Relaxed structures from a DFT study of H2 adsorbed on Ru(0001) precovered with 7.9 O per nm²

They can include metastable forms and reference structures, such as a clean host or a free molecule. Learned potentials proposed many of the starting structures, and made any amorphous part.

A slab (H2O8Ru64), relaxed in rev-vdW-DF2 with the first 32 atoms held:
74
Lattice="10.8425 0 0 -5.4212 9.3898 0 0 0 22.5" pbc="T T F"
Ru 0 1.565 6
Ru 2.711 1.565 6
Ru 5.421 1.565 6
Ru 8.132 1.565 6
Ru -1.355 3.912 6
Ru 1.355 3.912 6
Ru 4.066 3.912 6
Ru 6.777 3.912 6
Ru -2.711 6.26 6
Ru 0 6.26 6
Ru 2.711 6.26 6
Ru 5.421 6.26 6
Ru -4.066 8.607 6
Ru -1.355 8.607 6
Ru 1.355 8.607 6
Ru 4.066 8.607 6
Ru 1.355 0.783 8.138
Ru 4.066 0.783 8.138
Ru 6.777 0.783 8.138
Ru 9.487 0.783 8.138
Ru 0 3.13 8.138
Ru 2.711 3.13 8.138
Ru 5.421 3.13 8.138
Ru 8.132 3.13 8.138
Ru -1.355 5.477 8.138
Ru 1.355 5.477 8.138
Ru 4.066 5.477 8.138
Ru 6.777 5.477 8.138
Ru -2.711 7.825 8.138
Ru 0 7.825 8.138
Ru 2.711 7.825 8.138
Ru 5.421 7.825 8.138
Ru 0.003 1.549 10.259
Ru 2.714 1.549 10.259
Ru 5.425 1.549 10.259
Ru 8.135 1.549 10.259
Ru -1.359 3.937 10.291
Ru 1.351 3.937 10.291
Ru 4.062 3.937 10.291
Ru 6.773 3.937 10.291
Ru -2.707 6.244 10.259
Ru 0.003 6.244 10.259
Ru 2.714 6.244 10.259
Ru 5.425 6.244 10.26
Ru -4.069 8.632 10.291
Ru -1.359 8.632 10.291
Ru 1.352 8.632 10.291
Ru 4.062 8.632 10.291
Ru 1.36 0.739 12.44
Ru 4.07 0.739 12.442
Ru 6.781 0.739 12.442
Ru 9.491 0.739 12.441
Ru -0.003 3.185 12.363
Ru 2.708 3.185 12.364
Ru 5.419 3.186 12.363
Ru 8.13 3.185 12.363
Ru -1.352 5.434 12.443
Ru 1.36 5.434 12.443
Ru 4.069 5.433 12.442
Ru 6.781 5.433 12.442
Ru -2.713 7.88 12.363
Ru -0.002 7.88 12.363
Ru 2.708 7.88 12.364
Ru 5.419 7.881 12.363
O 0.006 1.637 13.612
O 2.716 1.638 13.612
O 5.427 1.638 13.612
O 8.138 1.638 13.612
O -2.705 6.334 13.613
O 0.005 6.333 13.612
O 2.716 6.334 13.613
O 5.427 6.332 13.612
H 5.489 8.378 15.846
H 5.479 9.13 15.82

A slab (H2O8Ru64), relaxed in rev-vdW-DF2 with the first 32 atoms held:
74
Lattice="10.8425 0 0 -5.4212 9.3898 0 0 0 22.5" pbc="T T F"
Ru 0 1.565 6
Ru 2.711 1.565 6
Ru 5.421 1.565 6
Ru 8.132 1.565 6
Ru -1.355 3.912 6
Ru 1.355 3.912 6
Ru 4.066 3.912 6
Ru 6.777 3.912 6
Ru -2.711 6.26 6
Ru 0 6.26 6
Ru 2.711 6.26 6
Ru 5.421 6.26 6
Ru -4.066 8.607 6
Ru -1.355 8.607 6
Ru 1.355 8.607 6
Ru 4.066 8.607 6
Ru 1.355 0.783 8.138
Ru 4.066 0.783 8.138
Ru 6.777 0.783 8.138
Ru 9.487 0.783 8.138
Ru 0 3.13 8.138
Ru 2.711 3.13 8.138
Ru 5.421 3.13 8.138
Ru 8.132 3.13 8.138
Ru -1.355 5.477 8.138
Ru 1.355 5.477 8.138
Ru 4.066 5.477 8.138
Ru 6.777 5.477 8.138
Ru -2.711 7.825 8.138
Ru 0 7.825 8.138
Ru 2.711 7.825 8.138
Ru 5.421 7.825 8.138
Ru -1.355 3.883 10.249
Ru 0.017 1.576 10.303
Ru 2.685 1.584 10.279
Ru 5.442 1.584 10.278
Ru 8.111 1.582 10.304
Ru 1.357 3.891 10.26
Ru 4.07 3.897 10.252
Ru 6.784 3.89 10.261
Ru -2.708 6.268 10.277
Ru -0.005 6.269 10.278
Ru 2.708 6.287 10.291
Ru 5.418 6.289 10.29
Ru -4.075 8.607 10.254
Ru -1.351 8.586 10.277
Ru 1.372 8.609 10.253
Ru 4.07 8.582 10.261
Ru 1.376 0.817 12.372
Ru 4.061 0.816 12.352
Ru 6.752 0.817 12.37
Ru 9.485 0.839 12.37
Ru 0.014 3.089 12.438
Ru 2.679 3.099 12.418
Ru 5.458 3.1 12.417
Ru 8.124 3.089 12.444
Ru 1.376 5.503 12.358
Ru 4.063 5.532 12.357
Ru 6.753 5.5 12.358
Ru -1.355 5.579 12.422
Ru -2.628 7.767 12.42
Ru -0.079 7.768 12.417
Ru 2.714 7.773 12.44
Ru 5.422 7.776 12.44
O -1.349 3.919 13.613
O 1.36 3.987 13.637
O 4.07 3.955 13.58
O 6.78 3.988 13.639
O -4.015 8.646 13.594
O 1.309 8.647 13.592
O 4.068 8.694 13.617
O -1.352 7.046 13.829
H 3.659 0.791 14.115
H 4.508 0.872 14.102

A slab (H2O8Ru64), relaxed in rev-vdW-DF2 with the first 32 atoms held:
74
Lattice="10.8425 0 0 -5.4212 9.3898 0 0 0 22.5" pbc="T T F"
Ru 0 1.565 6
Ru 2.711 1.565 6
Ru 5.421 1.565 6
Ru 8.132 1.565 6
Ru -1.355 3.912 6
Ru 1.355 3.912 6
Ru 4.066 3.912 6
Ru 6.777 3.912 6
Ru -2.711 6.26 6
Ru 0 6.26 6
Ru 2.711 6.26 6
Ru 5.421 6.26 6
Ru -4.066 8.607 6
Ru -1.355 8.607 6
Ru 1.355 8.607 6
Ru 4.066 8.607 6
Ru 1.355 0.783 8.138
Ru 4.066 0.783 8.138
Ru 6.777 0.783 8.138
Ru 9.487 0.783 8.138
Ru 0 3.13 8.138
Ru 2.711 3.13 8.138
Ru 5.421 3.13 8.138
Ru 8.132 3.13 8.138
Ru -1.355 5.477 8.138
Ru 1.355 5.477 8.138
Ru 4.066 5.477 8.138
Ru 6.777 5.477 8.138
Ru -2.711 7.825 8.138
Ru 0 7.825 8.138
Ru 2.711 7.825 8.138
Ru 5.421 7.825 8.138
Ru 5.43 1.555 10.247
Ru -4.062 8.619 10.25
Ru 2.707 1.539 10.277
Ru 8.127 1.547 10.255
Ru 0.008 1.559 10.254
Ru -1.346 3.93 10.295
Ru 1.338 3.942 10.271
Ru 4.073 3.937 10.281
Ru 6.761 3.922 10.297
Ru -2.703 6.248 10.264
Ru 0.003 6.244 10.255
Ru 2.714 6.249 10.254
Ru 5.417 6.247 10.261
Ru -1.367 8.617 10.289
Ru 1.358 8.631 10.299
Ru 4.075 8.62 10.319
Ru 2.697 3.151 12.349
Ru 6.777 0.731 12.447
Ru 1.4 0.772 12.418
Ru 4.04 0.758 12.369
Ru 9.448 0.77 12.436
Ru 0.018 3.176 12.351
Ru 5.389 3.168 12.36
Ru 8.125 3.182 12.368
Ru -1.345 5.429 12.433
Ru 6.769 5.411 12.444
Ru 1.332 5.458 12.42
Ru 4.087 5.453 12.413
Ru -2.702 7.884 12.44
Ru -0.012 7.866 12.362
Ru 2.72 7.883 12.374
Ru 5.422 7.852 12.451
O 5.339 1.595 13.6
O 0.021 1.652 13.596
O 8.109 1.657 13.639
O -2.69 6.226 13.631
O -0.002 6.336 13.63
O 2.711 6.32 13.594
O 5.413 6.22 13.661
O -4.05 8.646 13.707
H 2.71 2.626 14.081
H 2.65 3.476 14.128

A slab (H2O8Ru64), relaxed in rev-vdW-DF2 with the first 32 atoms held:
74
Lattice="10.8425 0 0 -5.4212 9.3898 0 0 0 22.5" pbc="T T F"
Ru 0 1.565 6
Ru 2.711 1.565 6
Ru 5.421 1.565 6
Ru 8.132 1.565 6
Ru -1.355 3.912 6
Ru 1.355 3.912 6
Ru 4.066 3.912 6
Ru 6.777 3.912 6
Ru -2.711 6.26 6
Ru 0 6.26 6
Ru 2.711 6.26 6
Ru 5.421 6.26 6
Ru -4.066 8.607 6
Ru -1.355 8.607 6
Ru 1.355 8.607 6
Ru 4.066 8.607 6
Ru 1.355 0.783 8.138
Ru 4.066 0.783 8.138
Ru 6.777 0.783 8.138
Ru 9.487 0.783 8.138
Ru 0 3.13 8.138
Ru 2.711 3.13 8.138
Ru 5.421 3.13 8.138
Ru 8.132 3.13 8.138
Ru -1.355 5.477 8.138
Ru 1.355 5.477 8.138
Ru 4.066 5.477 8.138
Ru 6.777 5.477 8.138
Ru -2.711 7.825 8.138
Ru 0 7.825 8.138
Ru 2.711 7.825 8.138
Ru 5.421 7.825 8.138
Ru -1.352 3.892 10.248
Ru 4.056 3.906 10.25
Ru 1.368 8.603 10.249
Ru 0.017 1.586 10.288
Ru 2.686 1.583 10.276
Ru 5.444 1.568 10.267
Ru 8.114 1.577 10.292
Ru 1.352 3.89 10.26
Ru 6.789 3.891 10.286
Ru -2.704 6.27 10.271
Ru -0.01 6.262 10.283
Ru 2.725 6.274 10.317
Ru 5.411 6.284 10.263
Ru -4.082 8.612 10.256
Ru -1.343 8.59 10.272
Ru 4.07 8.58 10.272
Ru 4.053 0.813 12.342
Ru 6.763 5.472 12.349
Ru 1.376 0.815 12.359
Ru 9.492 0.817 12.353
Ru 6.764 0.868 12.388
Ru 0.012 3.085 12.44
Ru 2.651 3.087 12.417
Ru 5.502 3.076 12.37
Ru 8.053 3.1 12.385
Ru 1.383 5.492 12.37
Ru 4.078 5.495 12.42
Ru -1.397 5.574 12.413
Ru -0.076 7.748 12.415
Ru -2.61 7.794 12.417
Ru 2.679 7.794 12.44
Ru 5.407 7.821 12.485
O 4.12 3.816 13.57
O -1.45 3.891 13.58
O -3.981 8.69 13.603
O 1.282 8.67 13.585
O 4.008 8.721 13.642
O 1.346 4.005 13.662
O 5.491 6.177 13.674
O -1.364 7.044 13.827
H 3.715 0.731 14.13
H 4.534 0.939 14.09

A slab (H2O8Ru64), relaxed in rev-vdW-DF2 with the first 32 atoms held:
74
Lattice="10.8425 0 0 -5.4212 9.3898 0 0 0 22.5" pbc="T T F"
Ru 0 1.565 6
Ru 2.711 1.565 6
Ru 5.421 1.565 6
Ru 8.132 1.565 6
Ru -1.355 3.912 6
Ru 1.355 3.912 6
Ru 4.066 3.912 6
Ru 6.777 3.912 6
Ru -2.711 6.26 6
Ru 0 6.26 6
Ru 2.711 6.26 6
Ru 5.421 6.26 6
Ru -4.066 8.607 6
Ru -1.355 8.607 6
Ru 1.355 8.607 6
Ru 4.066 8.607 6
Ru 1.355 0.783 8.138
Ru 4.066 0.783 8.138
Ru 6.777 0.783 8.138
Ru 9.487 0.783 8.138
Ru 0 3.13 8.138
Ru 2.711 3.13 8.138
Ru 5.421 3.13 8.138
Ru 8.132 3.13 8.138
Ru -1.355 5.477 8.138
Ru 1.355 5.477 8.138
Ru 4.066 5.477 8.138
Ru 6.777 5.477 8.138
Ru -2.711 7.825 8.138
Ru 0 7.825 8.138
Ru 2.711 7.825 8.138
Ru 5.421 7.825 8.138
Ru 2.713 1.548 10.257
Ru 8.131 1.549 10.257
Ru 0.003 1.56 10.276
Ru 5.424 1.55 10.257
Ru -1.352 3.922 10.31
Ru 1.345 3.925 10.31
Ru 4.06 3.936 10.293
Ru 6.776 3.936 10.293
Ru -2.71 6.241 10.255
Ru 0.004 6.243 10.251
Ru 2.714 6.243 10.255
Ru 5.425 6.242 10.258
Ru -4.068 8.623 10.284
Ru -1.358 8.632 10.288
Ru 1.35 8.631 10.287
Ru 4.06 8.624 10.286
Ru 1.396 0.72 12.423
Ru 4.052 0.742 12.44
Ru 6.795 0.74 12.438
Ru 9.453 0.722 12.422
Ru 2.715 3.181 12.375
Ru 5.419 3.188 12.363
Ru 8.122 3.18 12.376
Ru 4.061 5.432 12.44
Ru 6.787 5.433 12.441
Ru -1.373 5.455 12.413
Ru 1.377 5.455 12.413
Ru -2.714 7.875 12.365
Ru -0.003 7.89 12.36
Ru 2.707 7.877 12.367
Ru 5.418 7.883 12.358
Ru -0.003 3.202 12.465
O 0.005 1.51 13.573
O 2.716 1.647 13.636
O 5.426 1.624 13.599
O 8.134 1.645 13.635
O -2.71 6.33 13.625
O 0.003 6.325 13.584
O 2.717 6.331 13.623
O 5.424 6.33 13.601
H -0.372 3.785 14.62
H 0.402 3.773 14.622
